Relaxed structures: I41/amd TiO2(112) on P-31m CaSb2O6(10-12)

2 cells of TiO2(112) on 1 of CaSb2O6(10-12), with [11-1] along [1-210]; the film is strained by −3.1% and −3.8% in the plane and +4.0% along its normal. The learned potential PET-MAD placed the film on the substrate, for up to three pairs of terminations. DFT then relaxed up to 6 Å on each side of the interface, with the rest of the substrate held and the rest of the film rigid, and the same atoms of each slab alone.

The interface (9 Ca, 118 O, 18 Sb and 32 Ti atoms), relaxed in r2SCAN+rVV10:
177
Lattice="5.2529 0 0 0 10.3765 0 0 0 53.76" pbc="T T F"
O 0.465 4.649 7.207
O 4.795 1.276 7.375
Sb 0.31 2.856 7.978
O 3.603 6.506 7.984
Ca 5.187 9.666 8.398
O 0.934 7.487 8.534
O 1.991 2.406 8.585
Sb 5.198 5.731 8.821
O 4.58 3.854 9.357
O 3.241 9.002 9.395
Sb 2.6 7.085 9.574
O 1.619 5.382 9.872
O 0.94 0.024 10.299
Ca 2.639 3.29 10.498
O 4.266 6.444 10.483
O 3.605 1.064 10.861
Sb 2.615 9.729 11.155
O 1.91 7.878 11.298
O 0.698 2.525 11.694
Sb 5.244 0.677 11.922
O 4.281 9.319 12.175
O 3.606 4.025 12.496
Ca 5.237 7.164 12.571
O 1.66 0.017 12.791
O 0.966 5.055 13.065
Sb 0 3.338 13.368
O 4.559 1.484 13.596
O 3.32 6.522 13.869
Sb 2.626 4.668 14.097
O 1.66 2.952 14.4
O 0.966 7.99 14.674
Ca 2.626 0.809 14.826
O 4.287 4.005 14.978
O 3.593 9.044 15.252
Sb 2.626 7.327 15.555
O 1.933 5.473 15.783
O 0.694 0.135 16.057
Sb 0 8.657 16.284
O 4.287 6.94 16.588
O 3.593 1.602 16.861
Ca 0 4.798 17.014
O 1.66 7.994 17.166
O 0.966 2.656 17.439
Sb 0 0.939 17.743
O 4.559 9.462 17.97
O 3.32 4.123 18.244
Sb 2.626 2.269 18.472
O 1.66 0.552 18.775
O 0.966 5.591 19.049
Ca 2.626 8.787 19.201
O 4.287 1.606 19.353
O 3.593 6.645 19.627
Sb 2.626 4.928 19.93
O 1.933 3.074 20.158
O 0.694 8.112 20.431
Sb 0 6.258 20.659
O 4.287 4.541 20.962
O 3.585 9.571 21.22
Ca 0.019 2.427 21.42
O 1.659 5.594 21.534
O 0.962 0.259 21.787
Sb 5.251 8.917 22.105
O 4.564 7.061 22.346
O 3.278 1.773 22.578
Sb 2.627 10.27 22.812
O 1.637 8.556 23.178
O 1.003 3.325 23.481
Ca 2.599 6.349 23.602
O 4.295 9.628 23.687
O 3.626 4.285 24.209
Sb 2.646 2.551 24.315
O 1.969 0.673 24.497
O 0.589 5.722 25.038
O 4.341 2.052 25.186
Sb 0.043 3.788 25.197
O 3.483 7.299 25.406
Ca 0.062 0.073 25.622
O 1.679 3.029 25.963
Sb 4.974 6.861 26.401
O 4.624 4.007 27.066
O 0.223 8.562 27.089
O 1.376 0.26 27.58
O 4.089 0.576 27.646
O 1.107 5.851 27.553
O 3.965 6.365 27.996
Ti 5.2 9.83 28.628
Ti 2.601 0.889 28.698
Ti 4.946 4.706 28.69
Ti 2.332 6.176 28.865
O 3.318 4.85 29.73
O 2.423 2.394 29.827
O 3.512 10.141 29.847
O 5.079 3.161 29.867
O 2.338 7.684 29.862
O 5.039 8.301 29.919
O 0.894 0.43 29.954
O 0.806 5.665 30.006
Ti 0.869 1.961 30.998
Ti 3.499 3.446 31.068
Ti 0.811 7.208 31.105
Ti 3.511 8.716 31.051
O 4.418 2.077 32.002
O 1.818 3.334 32.045
O 4.393 7.3 32.063
O 1.808 8.542 32.075
O 3.819 4.7 32.466
O 3.828 9.874 32.51
O 1.203 0.815 32.551
O 1.201 6.003 32.574
Ti 4.755 0.864 33.497
Ti 2.127 4.593 33.494
Ti 4.755 6.052 33.497
Ti 2.127 9.781 33.494
O 3.089 0.722 34.529
O 0.458 4.724 34.521
O 3.089 5.91 34.529
O 0.458 9.913 34.521
O 5.057 2.142 34.887
O 2.436 3.327 34.897
O 5.057 7.33 34.887
O 2.436 8.516 34.897
Ti 3.39 1.998 35.919
Ti 0.765 3.458 35.922
Ti 3.39 7.187 35.919
Ti 0.765 8.646 35.922
O 1.721 2.13 36.946
O 1.721 7.318 36.946
O 4.352 3.316 36.955
O 4.352 8.504 36.955
O 3.699 0.733 37.323
O 1.067 4.736 37.313
O 3.699 5.921 37.323
O 1.067 9.924 37.313
Ti 2.028 0.864 38.348
Ti 4.652 4.593 38.345
Ti 2.028 6.052 38.348
Ti 4.652 9.781 38.345
O 0.361 0.722 39.381
O 2.983 4.724 39.372
O 0.361 5.91 39.381
O 2.983 9.913 39.372
O 2.329 2.142 39.738
O 4.961 3.327 39.748
O 2.329 7.33 39.738
O 4.961 8.516 39.748
Ti 0.662 1.998 40.771
Ti 3.29 3.458 40.774
Ti 0.662 7.187 40.771
Ti 3.29 8.646 40.774
O 4.257 2.111 41.791
O 1.634 3.344 41.795
O 4.257 7.3 41.791
O 1.634 8.533 41.795
O 1.025 0.743 42.157
O 3.651 4.718 42.154
O 1.025 5.931 42.157
O 3.651 9.906 42.154
Ti 4.591 0.796 43.18
Ti 1.964 4.66 43.181
Ti 4.591 5.985 43.18
Ti 1.964 9.848 43.181
O 2.983 0.71 44.268
O 0.357 4.748 44.267
O 2.983 5.898 44.268
O 0.357 9.936 44.267
O 4.995 2.106 44.49
O 2.367 3.35 44.49
O 4.995 7.294 44.49
O 2.367 8.538 44.49
Ti 3.175 2.195 45.557
Ti 0.548 3.263 45.557
Ti 3.175 7.383 45.557
Ti 0.548 8.451 45.557
O 1.682 2.139 46.559
O 4.307 3.323 46.557
O 1.682 7.328 46.559
O 4.307 8.511 46.557

The strained slab of I41/amd TiO2(112) alone (64 O and 32 Ti atoms), relaxed in r2SCAN+rVV10:
96
Lattice="5.2529 0 0 0 10.3765 0 0 0 32" pbc="T T F"
O 3.779 0.711 6.582
O 1.151 4.745 6.58
O 3.779 5.899 6.582
O 1.151 9.934 6.58
Ti 2.279 0.681 7.574
Ti 4.905 4.772 7.573
Ti 2.279 5.869 7.574
Ti 4.905 9.96 7.573
O 0.453 0.701 8.685
O 3.079 4.746 8.68
O 0.453 5.889 8.685
O 3.079 9.935 8.681
O 2.417 2.191 8.826
O 5.044 3.26 8.826
O 2.417 7.379 8.826
O 5.044 8.448 8.825
Ti 0.834 2.051 9.944
Ti 3.461 3.401 9.946
Ti 0.834 7.24 9.944
Ti 3.461 8.589 9.946
O 4.395 2.112 10.963
O 1.77 3.339 10.965
O 4.395 7.3 10.963
O 1.77 8.527 10.965
O 1.175 0.764 11.348
O 3.8 4.692 11.343
O 1.175 5.952 11.348
O 3.8 9.88 11.343
Ti 4.757 0.862 12.361
Ti 2.129 4.591 12.358
Ti 4.757 6.05 12.361
Ti 2.129 9.779 12.358
O 3.091 0.72 13.393
O 0.46 4.722 13.385
O 3.091 5.908 13.393
O 0.46 9.911 13.385
O 5.059 2.14 13.751
O 2.438 3.325 13.761
O 5.059 7.328 13.751
O 2.438 8.514 13.761
Ti 3.392 1.996 14.784
Ti 0.767 3.456 14.786
Ti 3.392 7.185 14.784
Ti 0.767 8.645 14.786
O 1.723 2.128 15.81
O 4.354 3.314 15.819
O 1.723 7.316 15.81
O 4.354 8.502 15.819
O 3.701 0.731 16.187
O 1.069 4.734 16.177
O 3.701 5.92 16.187
O 1.069 9.922 16.177
Ti 2.03 0.862 17.212
Ti 4.654 4.591 17.209
Ti 2.03 6.05 17.212
Ti 4.654 9.779 17.209
O 0.363 0.72 18.245
O 2.986 4.722 18.236
O 0.363 5.908 18.245
O 2.986 9.911 18.236
O 2.331 2.14 18.602
O 4.963 3.325 18.612
O 2.331 7.328 18.602
O 4.963 8.514 18.612
Ti 0.664 1.996 19.635
Ti 3.292 3.456 19.638
Ti 0.664 7.185 19.635
Ti 3.292 8.645 19.638
O 4.259 2.109 20.655
O 1.636 3.342 20.659
O 4.259 7.298 20.655
O 1.636 8.531 20.659
O 1.027 0.741 21.021
O 3.653 4.716 21.018
O 1.027 5.929 21.021
O 3.653 9.904 21.018
Ti 4.593 0.794 22.044
Ti 1.966 4.658 22.045
Ti 4.593 5.983 22.044
Ti 1.966 9.846 22.045
O 2.985 0.708 23.132
O 0.359 4.746 23.131
O 2.985 5.896 23.132
O 0.359 9.934 23.131
O 4.998 2.104 23.355
O 2.369 3.348 23.354
O 4.998 7.292 23.355
O 2.369 8.536 23.354
Ti 3.177 2.193 24.422
Ti 0.55 3.261 24.421
Ti 3.177 7.381 24.422
Ti 0.55 8.449 24.421
O 1.684 2.137 25.423
O 4.309 3.321 25.421
O 1.684 7.326 25.423
O 4.309 8.509 25.421
